Relaxed structures from a DFT study of interstitial As in Al7BN8 (Cm)

They can include metastable forms and reference structures, such as a clean host or a free molecule. Learned potentials proposed many of the starting structures, and made any amorphous part.

A periodic cell (Al105AsB15N120, atomic moments summing to 0.6 μB), relaxed in r2SCAN:
241
Lattice="9.7746 -9.1373 5.2844 -9.7746 -9.1373 -5.2844 4.8652 -9.1373 -10.5552" pbc="T T T"
Al 0.038 -22.857 -13.122
Al 0.038 -19.784 -13.122
N -1.875 -19.678 -13.083
N -1.847 -16.87 -13.076
Al 0.061 -16.761 -13.146
Al -4.838 -16.73 -13.13
N 0.791 -21.321 -12.286
N 0.635 -18.27 -12.268
B -2.429 -18.231 -12.252
N -4.229 -15.219 -12.272
Al -2.39 -15.222 -12.261
N 0.803 -15.231 -12.313
N 2.975 -15.274 -10.821
N 2.96 -21.321 -10.671
N -1.898 -18.266 -10.662
N -1.891 -12.183 -10.682
N 3.195 -12.183 -10.729
Al -4.89 -15.219 -10.557
Al 0.009 -12.183 -10.567
N 3.119 -24.364 -10.532
Al 0.105 -21.321 -10.53
Al 4.859 -21.321 -10.531
Al -0.003 -18.265 -10.544
N 3.119 -18.277 -10.532
N -1.751 -15.225 -10.535
Al 0.124 -15.23 -10.545
Al 2.517 -13.731 -9.831
Al 2.517 -10.636 -9.831
N 5.585 -13.722 -9.714
N 5.585 -10.644 -9.714
N 5.47 -25.932 -9.624
Al 2.48 -22.873 -9.638
N 5.483 -22.823 -9.627
N 0.599 -19.773 -9.636
Al 2.48 -19.768 -9.638
N 5.483 -19.819 -9.627
N 0.624 -16.763 -9.632
Al 2.507 -16.769 -9.646
N -4.28 -16.724 -9.638
Al -2.397 -16.711 -9.646
N 5.47 -16.709 -9.624
N -4.257 -13.727 -9.639
Al -2.382 -13.73 -9.648
N 0.626 -13.68 -9.632
N 0.626 -10.686 -9.632
N 3.297 -14.263 -8.17
N 3.298 -10.102 -8.17
As 2.99 -12.182 -8.007
Al 0.055 -19.813 -7.861
Al 0.072 -16.747 -7.858
Al 9.836 -16.743 -7.861
Al 5.098 -13.81 -7.939
Al -4.804 -13.691 -7.867
Al -4.804 -10.674 -7.867
Al 5.099 -10.556 -7.939
N 3.034 -22.934 -7.8
Al 4.949 -22.848 -7.847
N 7.923 -22.716 -7.795
N 7.922 -19.925 -7.795
Al 4.949 -19.794 -7.847
N 3.034 -19.707 -7.8
N 3.023 -17.023 -7.776
Al 4.936 -16.774 -7.846
N -1.845 -16.616 -7.806
N 7.928 -16.634 -7.792
N -1.83 -13.821 -7.796
N 7.899 -13.826 -7.798
Al 0.072 -13.738 -7.845
N -6.712 -10.783 -7.817
Al 0.072 -10.628 -7.846
N -1.83 -10.545 -7.796
N 3.022 -7.343 -7.776
N 0.646 -21.321 -7.002
Al 2.487 -21.321 -6.977
N 5.714 -21.321 -7.008
B 7.342 -21.321 -6.996
N 10.431 -21.321 -7.009
N 0.807 -18.29 -7.023
B 2.464 -18.316 -7.028
N 5.546 -18.285 -6.988
Al 7.385 -18.282 -6.976
N 10.578 -18.273 -7.028
Al 2.51 -15.396 -6.99
N 5.762 -15.278 -6.982
B 7.345 -15.273 -6.968
N -4.054 -15.223 -7.022
B -2.431 -15.227 -6.997
N 0.672 -15.233 -6.978
N 10.41 -15.234 -6.984
B -7.29 -12.183 -7.036
N -4.208 -12.183 -7.005
Al -2.377 -12.183 -6.969
N 5.484 -12.183 -6.994
Al 7.362 -12.184 -6.978
N -4.054 -9.142 -7.022
B -2.431 -9.138 -6.997
N 0.672 -9.133 -6.977
N 5.763 -9.089 -6.982
Al 2.51 -8.97 -6.99
N 0.662 -12.183 -6.751
B 2.09 -12.183 -6.335
N 12.75 -18.23 -5.536
N 2.987 -18.291 -5.387
N -1.913 -15.22 -5.406
N 7.876 -15.238 -5.378
N -6.733 -12.184 -5.44
N -1.914 -9.145 -5.406
N 2.987 -6.075 -5.387
N 3.144 -21.32 -5.257
Al 5.02 -21.32 -5.253
Al 0.132 -18.28 -5.268
Al 4.884 -18.285 -5.272
N 8.024 -18.278 -5.25
Al 9.898 -18.273 -5.261
Al -0.019 -15.239 -5.267
Al 5.005 -15.233 -5.253
Al 9.772 -15.238 -5.26
Al -4.858 -12.183 -5.288
Al 4.843 -12.183 -5.252
N 7.998 -12.183 -5.254
N -6.618 -9.121 -5.275
Al -4.754 -9.127 -5.268
Al -0.019 -9.127 -5.267
Al 5.005 -9.133 -5.253
Al 0.132 -6.086 -5.268
N 3.116 -15.222 -5.246
N -1.86 -12.183 -5.196
N 3.116 -9.143 -5.246
N 2.865 -12.183 -5.095
Al -0.046 -12.183 -5.042
N 0.621 -19.826 -4.378
Al 2.5 -19.835 -4.368
N 5.517 -19.776 -4.355
Al 7.393 -19.774 -4.364
Al -2.39 -16.783 -4.39
N 5.494 -16.779 -4.354
Al 7.377 -16.793 -4.361
N 0.62 -16.731 -4.364
Al 2.5 -16.747 -4.358
Al 12.282 -16.735 -4.362
N 5.471 -13.68 -4.355
Al 7.365 -13.678 -4.368
N 10.373 -13.731 -4.352
N 5.471 -10.686 -4.355
Al 7.365 -10.688 -4.368
Al -7.205 -10.64 -4.412
Al -7.281 -7.66 -4.359
N -4.266 -7.587 -4.368
Al -2.39 -7.583 -4.389
N 0.62 -7.635 -4.364
Al 2.5 -7.619 -4.358
N 0.621 -4.54 -4.378
Al 2.5 -4.531 -4.367
N 10.398 -16.741 -4.348
N 0.556 -13.76 -4.287
N -4.301 -13.695 -4.348
Al -2.435 -13.699 -4.333
N -4.301 -10.672 -4.348
Al -2.436 -10.667 -4.333
N 0.556 -10.606 -4.287
Al 2.43 -13.827 -4.228
Al 2.43 -10.539 -4.228
N -1.843 -16.846 -2.567
Al 0.073 -16.764 -2.587
Al 9.846 -16.757 -2.574
Al 4.959 -16.747 -2.576
Al 4.955 -13.725 -2.565
Al 9.829 -13.691 -2.577
Al 4.955 -10.641 -2.565
Al 0.073 -7.602 -2.587
Al 4.959 -7.618 -2.576
N -1.843 -7.52 -2.567
N -1.837 -4.711 -2.601
Al -4.802 -4.561 -2.596
Al 0.08 -4.579 -2.605
N 7.93 -16.887 -2.521
N 3.044 -16.628 -2.515
N 3.034 -13.858 -2.452
Al 0.037 -13.716 -2.512
N -1.868 -13.58 -2.499
N 7.908 -13.581 -2.53
N -1.868 -10.787 -2.499
N 7.909 -10.785 -2.53
Al 0.037 -10.651 -2.511
N 3.033 -10.508 -2.452
N 3.044 -7.738 -2.514
N 3.062 -4.446 -2.532
B -2.411 -6.127 -1.769
Al -2.366 -3.046 -1.832
N 0.871 -3.046 -1.789
N 0.67 -18.276 -1.74
Al 2.507 -18.28 -1.711
Al -2.391 -15.235 -1.7
N 0.821 -15.245 -1.709
B 2.458 -15.238 -1.675
N 5.546 -15.237 -1.714
Al 7.388 -15.236 -1.715
N 10.582 -15.214 -1.739
B 12.238 -15.188 -1.743
B -2.446 -12.183 -1.701
N 0.647 -12.183 -1.697
Al 2.489 -12.183 -1.674
N 5.693 -12.183 -1.739
B 7.333 -12.183 -1.727
Al -2.391 -9.131 -1.699
N 0.821 -9.121 -1.709
B 2.457 -9.128 -1.675
N 5.546 -9.129 -1.714
Al 7.388 -9.13 -1.715
N 0.67 -6.091 -1.74
Al 2.507 -6.086 -1.71
N 2.978 -15.241 -0.097
N 7.863 -12.183 -0.147
N 2.978 -9.126 -0.097
Al 0.01 -18.289 -0.02
Al 0.127 -15.241 0.041
Al 4.879 -15.235 0.002
N 8.03 -15.239 0.001
N 3.132 -12.183 0.041
Al 5.008 -12.184 0.021
Al 9.767 -12.183 -0.004
Al 0.127 -9.126 0.042
Al 4.879 -9.132 0.002
N 8.03 -9.127 0.001
Al 0.009 -6.078 -0.02
N 3.156 -6.108 0.01
Al 5.021 -6.102 0.016
Al 0.195 -3.046 -0.038
Al 2.499 -13.678 0.926
N 5.5 -13.733 0.905
Al 7.382 -13.747 0.872
Al 2.499 -10.689 0.926
N 5.5 -10.634 0.905
Al 7.382 -10.619 0.873
Al 2.493 -7.57 0.926
N 5.509 -7.642 0.916
Al 2.569 -4.589 0.873
Al 4.972 -10.669 2.688
Al 9.855 -10.65 2.68
N 7.938 -10.518 2.684
B 7.364 -9.102 3.515

A periodic cell (Al105AsB15N120, charge +2, atomic moments summing to 0.7 μB), relaxed in r2SCAN:
241
Lattice="9.7746 -9.1373 5.2844 -9.7746 -9.1373 -5.2844 4.8652 -9.1373 -10.5552" pbc="T T T"
Al -4.898 -18.268 -15.816
N -1.748 -20.18 -13.326
N -1.389 -16.352 -13.338
Al -4.872 -16.707 -13.156
B -1.142 -17.559 -12.701
N 0.811 -21.362 -12.27
N 0.238 -18.147 -12.347
N -4.198 -15.252 -12.278
Al -2.36 -15.101 -12.272
N 0.915 -15.018 -12.181
As -2.529 -18.778 -12.01
N 2.961 -21.348 -10.664
N -1.937 -12.19 -10.686
N 3.038 -18.27 -10.56
Al -4.918 -15.242 -10.563
N 2.969 -15.121 -10.644
N 3.134 -24.384 -10.521
Al 0.106 -21.352 -10.518
Al 4.854 -21.342 -10.544
N -1.781 -15.252 -10.53
Al 0.084 -15.195 -10.48
Al -0.044 -12.162 -10.547
N 3.104 -12.151 -10.508
Al -0.003 -18.268 -10.396
N -1.86 -18.309 -10.178
N 5.556 -25.915 -9.6
Al 2.479 -22.9 -9.629
N 5.491 -22.831 -9.626
N 0.616 -19.803 -9.627
Al 2.489 -19.798 -9.626
N 5.441 -19.824 -9.638
N -4.325 -16.739 -9.621
N 0.617 -16.737 -9.618
Al 2.483 -16.748 -9.638
N 5.425 -16.731 -9.641
N -4.299 -13.749 -9.647
Al -2.422 -13.73 -9.638
N 0.576 -13.651 -9.602
N 5.48 -13.723 -9.627
Al 2.452 -13.595 -9.561
N 0.583 -10.676 -9.639
Al 2.448 -10.66 -9.637
N 5.48 -10.642 -9.615
Al -2.457 -16.664 -9.515
Al 4.948 -22.861 -7.852
Al 9.79 -22.749 -7.854
Al -4.847 -13.718 -7.867
Al 4.834 -10.767 -7.878
Al -4.834 -10.69 -7.881
Al 0.045 -10.662 -7.866
N 3.034 -22.985 -7.788
N 7.897 -22.623 -7.793
N 7.885 -19.907 -7.801
Al 0.054 -19.836 -7.829
Al 4.925 -19.793 -7.85
Al 9.801 -19.775 -7.849
N 3.01 -19.68 -7.795
N 3.006 -16.877 -7.806
Al 4.918 -16.779 -7.848
Al 9.805 -16.751 -7.847
Al 0.046 -16.734 -7.824
N 7.885 -16.665 -7.802
N 7.891 -13.967 -7.787
N -1.877 -13.85 -7.798
Al 9.804 -13.764 -7.844
Al 0.029 -13.719 -7.828
Al 4.924 -13.733 -7.849
N 3.012 -13.582 -7.764
N -6.75 -10.796 -7.809
N 2.972 -10.809 -7.793
N -1.868 -10.57 -7.839
N 3.016 -7.492 -7.799
N -1.873 -16.602 -7.728
N -4.073 -9.164 -7.054
B -2.429 -9.193 -7.052
N 0.646 -21.343 -6.978
Al 2.485 -21.336 -6.974
N 5.677 -21.323 -7.015
B 7.314 -21.294 -7.01
N 10.407 -21.269 -6.976
N 0.788 -18.284 -7.015
B 2.423 -18.286 -6.993
N 5.508 -18.285 -6.994
Al 7.344 -18.284 -6.975
N 10.578 -18.265 -7
N 5.674 -15.258 -7.012
B 7.319 -15.286 -7.012
N 10.41 -15.252 -6.974
N -4.099 -15.241 -7.005
B -2.456 -15.242 -6.96
N 0.633 -15.227 -6.973
Al 2.471 -15.239 -6.964
Al 7.344 -12.393 -6.955
B -7.325 -12.213 -7.02
N -4.249 -12.204 -7.019
Al -2.411 -12.204 -6.999
N 0.787 -12.191 -7
B 2.404 -12.193 -6.971
N 5.509 -12.217 -6.981
N 0.65 -9.15 -7.018
N 5.44 -9.173 -6.977
Al 2.478 -9.144 -6.979
N -6.797 -12.229 -5.476
N -1.869 -9.229 -5.52
N 2.95 -18.283 -5.408
N 12.75 -18.261 -5.375
N 7.844 -15.258 -5.392
N -1.936 -15.236 -5.374
N 2.941 -12.188 -5.388
N 2.954 -6.11 -5.4
N 3.114 -21.333 -5.251
Al 4.988 -21.332 -5.259
Al 4.851 -18.286 -5.28
N 7.994 -18.288 -5.258
Al 9.866 -18.272 -5.252
Al -0.034 -15.242 -5.257
Al 4.992 -15.247 -5.253
Al 9.741 -15.247 -5.263
Al -4.897 -12.201 -5.308
N -1.773 -12.228 -5.271
Al 0.095 -12.216 -5.252
Al 4.838 -12.207 -5.262
Al 0.009 -9.176 -5.309
Al -4.726 -9.145 -5.294
Al 0.128 -6.088 -5.268
Al 0.106 -18.282 -5.246
N 3.116 -15.239 -5.248
N 7.999 -12.217 -5.228
N 3.037 -9.153 -5.222
N -6.614 -9.144 -5.228
Al 4.871 -9.158 -5.149
Al -2.286 -7.683 -4.587
Al -7.291 -10.71 -4.483
Al -7.206 -7.568 -4.455
N -4.139 -7.585 -4.512
N 0.597 -19.83 -4.352
Al 2.477 -19.837 -4.369
N 5.471 -19.786 -4.371
Al 7.349 -19.778 -4.379
Al -2.416 -16.791 -4.352
N 5.478 -16.794 -4.365
Al 7.356 -16.804 -4.365
Al 2.479 -16.732 -4.362
Al 12.234 -16.723 -4.357
Al 2.467 -13.753 -4.364
N -4.312 -13.688 -4.351
Al -2.422 -13.694 -4.354
N 5.484 -13.694 -4.359
N -4.227 -10.691 -4.407
Al -2.362 -10.719 -4.415
N 0.55 -7.655 -4.372
Al 2.473 -4.548 -4.371
N 0.598 -16.739 -4.348
N 10.365 -16.735 -4.349
N 10.373 -13.753 -4.341
N 0.591 -13.749 -4.346
Al 7.363 -13.723 -4.341
N 0.557 -10.665 -4.345
Al 2.434 -10.657 -4.342
N 5.448 -10.712 -4.322
Al 2.428 -7.648 -4.348
N 0.588 -4.553 -4.343
Al 7.324 -10.813 -4.195
Al -4.766 -10.799 -2.671
N -1.984 -7.824 -2.745
Al -4.053 -7.367 -2.709
Al 0.071 -16.773 -2.569
Al 4.957 -16.752 -2.589
Al 9.825 -16.774 -2.578
Al 0.057 -13.719 -2.571
Al 4.941 -13.721 -2.584
Al 9.83 -13.71 -2.565
Al 0.047 -10.706 -2.569
Al -0.048 -7.655 -2.611
Al 0.085 -4.575 -2.564
N -1.849 -16.883 -2.511
N 7.913 -16.892 -2.529
N 3.039 -16.634 -2.521
N 3.025 -13.827 -2.534
N -1.861 -13.615 -2.509
N 7.918 -13.592 -2.507
N -1.913 -10.885 -2.514
Al 4.907 -10.668 -2.538
N 2.994 -10.543 -2.509
N 2.993 -7.762 -2.517
Al 4.905 -7.633 -2.549
N 3.003 -4.479 -2.535
N 7.909 -10.848 -2.417
N -1.845 -4.622 -2.437
N 0.671 -18.277 -1.691
Al 2.513 -18.277 -1.702
Al -2.39 -15.254 -1.688
N 0.823 -15.24 -1.73
B 2.459 -15.215 -1.736
N 5.545 -15.228 -1.743
Al 7.38 -15.233 -1.717
N 10.587 -15.241 -1.734
B 12.205 -15.235 -1.711
B -2.432 -12.259 -1.71
N 0.637 -12.205 -1.707
Al 2.478 -12.197 -1.698
N 5.69 -12.2 -1.714
B 7.332 -12.197 -1.666
Al -2.352 -9.274 -1.735
N 0.76 -9.153 -1.743
B 2.414 -9.149 -1.716
N 5.515 -9.149 -1.706
Al 7.359 -9.15 -1.671
N 0.582 -6.14 -1.739
Al 2.445 -6.123 -1.712
N 0.811 -3.051 -1.729
Al -2.399 -2.932 -1.673
B -2.491 -5.585 -1.439
N 3.002 -15.189 -0.181
N 7.849 -12.205 -0.067
N 2.942 -9.143 -0.125
Al 0.144 -15.239 0.028
Al 4.901 -15.222 -0.03
N 8.039 -15.213 0.01
N 3.128 -12.173 0.023
Al 5.006 -12.187 0.038
Al 9.75 -12.192 0.022
Al 0.097 -9.144 0.014
Al 4.852 -9.143 0.014
N 8.004 -9.142 0.045
Al 0.008 -6.073 0.004
N 3.092 -6.115 0.012
Al 4.976 -6.104 0.029
Al 0.114 -3.047 0.023
Al 7.376 -13.755 0.941
Al 2.5 -13.66 0.901
N 5.495 -13.746 0.948
Al 2.468 -10.69 0.913
N 5.485 -10.636 0.933
Al 7.368 -10.628 0.933
Al 2.46 -7.6 0.915
N 5.473 -7.646 0.93
Al 2.496 -4.619 0.911
Al 9.854 -10.642 2.713
N 7.937 -10.497 2.769
B 7.347 -9.112 3.563

A periodic cell (Al105AsB15N120, charge -3), relaxed in r2SCAN:
241
Lattice="9.7746 -9.1373 5.2844 -9.7746 -9.1373 -5.2844 4.8652 -9.1373 -10.5552" pbc="T T T"
Al 0.055 -16.763 -13.152
Al -4.81 -16.739 -13.169
N -1.859 -19.663 -13.107
N -1.861 -16.883 -13.104
Al 0.07 -13.675 -13.138
N 0.815 -21.326 -12.317
B -2.431 -18.269 -12.31
N 0.647 -18.278 -12.298
N -4.229 -15.235 -12.295
Al -2.387 -15.226 -12.288
N 0.806 -15.224 -12.313
N 2.982 -21.326 -10.728
N -1.913 -18.27 -10.702
N 2.971 -15.222 -10.717
N -1.876 -12.188 -10.693
Al 0.117 -21.324 -10.566
Al -0.017 -18.273 -10.585
N 3.127 -18.275 -10.58
Al -4.889 -15.23 -10.574
N -1.757 -15.224 -10.559
Al 0.116 -15.219 -10.562
Al 0.008 -12.175 -10.563
N 3.109 -24.357 -10.534
N 3.13 -12.195 -10.54
N 5.491 -25.911 -9.66
N 0.598 -19.777 -9.688
Al 2.48 -19.781 -9.713
N 5.507 -19.824 -9.67
N 0.6 -16.769 -9.688
Al 2.485 -16.774 -9.7
N -4.272 -16.721 -9.655
Al -2.395 -16.712 -9.672
N -4.267 -13.762 -9.653
Al -2.393 -13.725 -9.664
Al 2.488 -13.682 -9.656
N 5.487 -13.748 -9.661
N 5.495 -10.638 -9.665
Al 2.52 -22.848 -9.638
N 5.47 -22.792 -9.627
N 5.498 -16.739 -9.637
N 0.611 -13.684 -9.649
N 0.678 -10.705 -9.632
Al 2.539 -10.702 -9.646
Al -4.986 -10.565 -7.951
Al 4.956 -22.847 -7.851
Al 0.053 -19.827 -7.907
Al 4.944 -19.807 -7.898
N 3.027 -19.737 -7.927
N 3.028 -16.837 -7.904
Al 0.049 -16.73 -7.91
Al -4.824 -13.679 -7.873
Al 0.061 -13.711 -7.87
Al 4.953 -13.674 -7.907
Al 4.982 -10.662 -7.887
Al 0.089 -10.648 -7.872
N 3.049 -22.964 -7.788
N 7.929 -22.7 -7.785
N 7.936 -19.915 -7.809
Al 4.951 -16.777 -7.834
N -1.857 -16.619 -7.837
N 7.945 -16.636 -7.801
N -1.85 -13.819 -7.82
N 7.956 -13.831 -7.819
N 3.038 -13.577 -7.811
N 3.074 -10.785 -7.81
N -1.808 -10.527 -7.819
N 3.045 -7.497 -7.818
N -6.862 -11.112 -7.65
N 0.745 -18.277 -7.14
B 2.392 -18.289 -7.125
N 10.656 -18.272 -7.059
N 5.733 -15.171 -7.094
N 10.5 -15.23 -7.053
N 0.656 -21.318 -7.012
Al 2.502 -21.291 -6.974
N 5.717 -21.332 -7.029
B 7.354 -21.317 -6.99
N 10.448 -21.306 -6.994
N 5.516 -18.327 -7.02
Al 2.479 -15.254 -7.005
N -4.048 -15.225 -7.031
B -2.425 -15.222 -7.019
N 0.643 -15.232 -7.031
B 7.404 -15.2 -7.01
B -7.356 -12.291 -6.962
N 0.835 -12.185 -7.031
B 2.462 -12.192 -7.005
N 5.553 -12.171 -7.02
Al 7.397 -12.186 -7.009
N -4.257 -12.143 -7.042
Al -2.425 -12.147 -7.024
N -3.998 -9.159 -6.954
N 0.717 -9.164 -6.986
Al 2.543 -9.152 -6.989
B -2.417 -9.136 -6.989
N 5.707 -9.129 -7.034
Al 7.356 -18.275 -6.95
N 2.816 -18.322 -5.724
N 8.042 -15.149 -5.487
N 12.759 -18.27 -5.399
N -1.868 -15.233 -5.424
Al 4.917 -14.991 -5.407
N 2.983 -12.17 -5.419
N -1.866 -9.143 -5.37
N 2.994 -6.085 -5.412
Al 5.018 -21.358 -5.267
Al 4.643 -18.47 -5.278
Al 0.246 -18.275 -5.303
N 8.188 -18.348 -5.311
Al 10.024 -18.326 -5.303
Al 0.051 -15.251 -5.285
N 3.078 -15.212 -5.275
Al 9.889 -15.159 -5.337
N -6.798 -12.257 -5.332
Al -4.901 -12.186 -5.327
N -1.747 -12.173 -5.297
Al 0.127 -12.177 -5.282
N 8.021 -12.181 -5.278
Al 4.879 -12.116 -5.302
Al -4.738 -9.159 -5.258
N -6.616 -9.145 -5.321
Al 0.016 -9.14 -5.283
N 3.153 -9.13 -5.26
Al 5.024 -9.117 -5.273
Al 0.126 -6.087 -5.267
N 3.139 -21.297 -5.244
N 5.557 -19.88 -4.395
N 0.634 -19.828 -4.366
Al 7.383 -19.744 -4.379
Al -2.327 -16.792 -4.389
Al 7.931 -16.769 -4.384
N 0.686 -16.733 -4.374
As 5.731 -16.721 -4.373
N 10.353 -16.717 -4.365
Al 12.276 -16.719 -4.37
N -4.243 -13.683 -4.402
Al -2.367 -13.675 -4.413
N 0.601 -13.715 -4.371
Al 2.48 -13.735 -4.355
Al 7.383 -13.699 -4.4
N 10.428 -13.699 -4.35
N 5.5 -13.569 -4.38
N -4.267 -10.709 -4.361
Al -2.389 -10.697 -4.389
Al 7.381 -10.695 -4.389
Al -7.255 -10.641 -4.426
N 0.632 -10.638 -4.367
Al 2.508 -10.624 -4.372
N 5.506 -10.645 -4.371
Al -7.259 -7.646 -4.424
N -4.271 -7.588 -4.359
Al -2.39 -7.582 -4.389
N 0.634 -7.636 -4.372
Al 2.512 -7.636 -4.374
N 0.618 -4.551 -4.364
Al 2.506 -4.519 -4.352
Al 2.546 -19.745 -4.257
Al 2.644 -16.839 -4.291
N 3.572 -18.305 -3.465
Al 0.188 -16.746 -2.595
Al -4.77 -13.718 -2.628
Al 0.068 -13.653 -2.596
Al 4.95 -13.744 -2.592
Al 9.842 -13.695 -2.583
N -1.837 -13.559 -2.559
Al -4.809 -10.656 -2.601
Al 0.078 -10.66 -2.596
Al 4.982 -10.65 -2.587
Al 0.076 -7.618 -2.598
Al 4.983 -7.623 -2.586
Al 0.066 -4.622 -2.588
N -1.771 -16.882 -2.544
N 8.079 -16.887 -2.45
Al 9.943 -16.763 -2.518
N 3.037 -13.725 -2.528
N 7.924 -13.609 -2.546
N -1.837 -10.785 -2.55
N 7.919 -10.801 -2.55
N 3.061 -10.511 -2.529
N 3.061 -7.772 -2.529
N -1.839 -7.49 -2.548
N -1.847 -4.708 -2.545
N 3.045 -4.579 -2.526
Al 4.708 -16.82 -2.401
N 2.873 -16.346 -2.329
Al 2.557 -18.326 -1.855
B -2.415 -12.191 -1.753
N 0.838 -9.138 -1.752
N 0.692 -18.291 -1.738
Al 7.353 -15.276 -1.73
Al -2.306 -15.232 -1.745
N 5.515 -15.226 -1.654
N 10.634 -15.207 -1.728
B 12.246 -15.193 -1.703
N 0.748 -15.141 -1.705
B 2.4 -15.136 -1.668
N 0.672 -12.152 -1.729
N 5.721 -12.187 -1.746
B 7.34 -12.194 -1.736
Al 2.515 -12.137 -1.702
Al -2.378 -9.137 -1.743
B 2.486 -9.138 -1.743
N 5.576 -9.137 -1.726
Al 7.424 -9.14 -1.715
Al 2.508 -6.152 -1.699
B -2.422 -6.081 -1.748
N 0.664 -6.13 -1.721
N 0.761 -3.133 -1.718
Al -2.348 -3.043 -1.722
N 7.891 -12.187 -0.139
N 3.014 -9.137 -0.128
Al 0.033 -18.273 -0.039
Al 0.126 -15.207 0.033
N 2.967 -15.156 -0.018
Al 4.867 -15.199 0.038
N 8.028 -15.23 0.007
Al 0.011 -12.171 -0.022
N 3.152 -12.16 0.028
Al 5.033 -12.177 0.012
Al 9.8 -12.174 0.002
Al 0.142 -9.137 0.009
Al 4.917 -9.136 -0.008
N 8.087 -9.139 -0.002
Al 0.007 -6.112 -0.007
N 3.156 -6.126 0.027
Al 5.037 -6.099 0.008
Al 0.136 -3.066 0.013
N 5.52 -13.704 0.937
Al 7.393 -13.738 0.889
Al 2.494 -13.629 0.946
Al 2.516 -10.675 0.914
N 5.544 -10.631 0.908
Al 7.439 -10.621 0.895
Al 2.51 -7.602 0.922
N 5.552 -7.643 0.904
Al 2.506 -4.641 0.924
Al 4.987 -10.665 2.683
Al 9.916 -10.682 2.698
N 7.975 -10.542 2.746
Al 5 -7.609 2.679
B 7.408 -9.136 3.507

A periodic cell (Al42AsB6N48, charge +1), relaxed in r2SCAN:
97
Lattice="9.7657 0 0.0055 4.8829 -9.1373 0.0027 -0.0177 0 -10.5579" pbc="T T T"
Al 9.886 -9.105 -10.545
Al 5.004 -6.122 -10.545
Al 7.382 -4.615 -9.842
Al 7.381 -1.473 -9.846
Al 7.386 -7.665 -9.658
Al 12.269 -7.565 -9.655
Al 2.543 -4.587 -9.71
N 10.462 -4.59 -9.724
Al 2.546 -1.507 -9.712
N 10.466 -1.503 -9.726
N 5.504 -7.651 -9.633
N 10.387 -7.576 -9.632
N 5.489 -4.559 -9.635
N 5.487 -1.529 -9.638
N 8.182 -4.89 -8.13
N 8.191 -1.183 -8.14
As 7.547 -3.035 -7.987
Al 4.964 -7.589 -7.865
Al 9.848 -7.641 -7.864
Al 10.014 -4.658 -7.944
Al 4.891 -4.6 -7.851
Al 4.891 -1.492 -7.853
Al 10.022 -1.428 -7.945
N 7.94 -7.816 -7.799
N 12.82 -7.411 -7.795
N 2.999 -4.66 -7.822
N 3 -1.434 -7.822
N 5.754 -9.091 -7
B 7.347 -9.107 -6.983
Al 12.29 -9.043 -7.021
Al 7.406 -6.182 -7.023
N 5.564 -6.066 -7.002
N 10.632 -6.134 -7.002
B 12.23 -6.118 -6.984
Al 2.451 -3.046 -6.979
N 10.318 -3.043 -7.033
N 5.565 -0.027 -7.002
N 5.489 -3.049 -6.736
B 6.913 -3.041 -6.246
N 12.75 -6.082 -5.409
N 2.985 -0.01 -5.414
Al 4.987 -9.13 -5.275
Al 4.873 -6.089 -5.281
N 7.987 -6.08 -5.28
Al 9.868 -6.097 -5.274
Al 9.718 -3.045 -5.264
Al 4.874 -0.003 -5.28
N 7.988 -0.013 -5.281
N 2.983 -3.046 -5.22
N 7.752 -3.048 -5.076
Al 4.791 -3.047 -5.03
N 5.491 -7.59 -4.38
Al 7.37 -7.601 -4.394
N 10.374 -7.637 -4.381
Al 12.253 -7.627 -4.392
N 10.324 -4.554 -4.373
Al 12.194 -4.565 -4.352
Al 2.429 -1.527 -4.357
N 10.325 -1.535 -4.373
N 5.44 -4.615 -4.304
N 5.441 -1.478 -4.305
Al 7.311 -4.698 -4.247
Al 7.312 -1.395 -4.247
N 12.801 -7.725 -2.567
Al 4.95 -7.622 -2.602
Al 9.834 -7.606 -2.602
N 7.92 -7.506 -2.568
Al 9.83 -4.593 -2.584
Al 9.832 -1.498 -2.583
N 7.918 -4.744 -2.495
Al 4.927 -4.581 -2.531
N 3.023 -4.444 -2.535
N 3.023 -1.649 -2.535
Al 4.927 -1.51 -2.531
N 7.92 -1.35 -2.495
B 2.463 -3.048 -1.762
Al 7.397 -3.047 -1.775
N 10.607 -3.045 -1.793
N 5.551 -9.124 -1.743
Al 7.384 -9.131 -1.722
N 10.591 -9.116 -1.736
B 12.24 -9.087 -1.734
N 5.71 -6.109 -1.736
B 7.357 -6.141 -1.736
N 10.435 -6.103 -1.742
Al 12.268 -6.099 -1.719
N 5.557 -3.045 -1.724
N 12.765 -9.069 -0.214
N 7.883 -6.16 -0.213
N 3.034 -3.047 -0.17
N 8.093 -3.045 -0.091
Al 4.907 -9.135 -0.024
N 8.048 -9.132 -0.006
Al 9.79 -6.094 -0.024
N 12.931 -6.097 -0.003
Al 4.912 -3.045 -0.005
Al 9.968 -3.046 -0.039
